Relaxed structures: TaTeF2

One point defect at a time was put into TaTeF2: F vacancy; Ta vacancy. The perfect cell has 32 atoms. Its lattice was held, and the atoms relaxed.

A neutral F vacancy in TaTeF2 (P4/mmm), 32-atom cell, relaxed in PBEsol (VASP):
{"group": "Fmmm", "cell": {"a": 10.679, "b": 16.195, "c": 16.195}, "sites": [["F", "4b", 0, 0, 0.5], ["F", "8c", 0, 0.25, 0.25], ["F", "8h", 0, 0.2451, 0.5], ["F", "8i", 0, 0, 0.262], ["F", "16m", 0, 0.1021, 0.1265], ["F", "16m", 0, 0.1261, 0.3752], ["Ta", "8h", 0, 0.0777, 0], ["Ta", "8h", 0, 0.1277, 0.5], ["Ta", "16m", 0, 0.1243, 0.2488], ["Te", "16k", 0.25, 0.1272, 0.25], ["Te", "16o", 0.249, 0.1242, 0]]}

A neutral Ta vacancy in TaTeF2 (P4/mmm), 32-atom cell, relaxed in PBEsol (VASP):
31
Lattice="8.0975 0 5.3397 0 8.0975 5.3397 0 -8.0975 5.3397" pbc="T T T"
F 2.009 -0.122 2.354
Te 2.016 -6.044 5.329
Te 2.011 -1.494 5.286
Te 2.011 5.543 5.285
Te 6.056 -2.033 5.351
Te 2.012 2.149 5.364
F 2.01 -3.908 7.706
Ta 2.011 -2.06 7.929
Ta 2.011 6.13 7.936
F 4.033 -1.986 7.991
Ta 6.059 -2.028 8.02
F 8.085 -2.048 7.989
Ta 2.012 2.036 8.015
F 4.052 2.01 7.959
F 4.034 6.051 7.989
Ta 6.06 6.07 8.02
Ta 6.016 -6.078 8.118
F 6.091 -4.055 8.054
F 2.011 0.001 8.063
F 6.028 -0.002 8.053
Ta 6.105 2.02 8.117
F 6.029 4.043 8.053
F 2.011 4.083 8.086
F 4.169 -6.092 8.345
F 7.952 2.007 8.345
Te 6.063 -2.031 10.691
Te 6.604 -6.069 10.756
Te 5.519 2.029 10.755
F 8.086 -1.987 13.33
F 8.07 2.01 13.3
F 6.093 -0.002 13.393
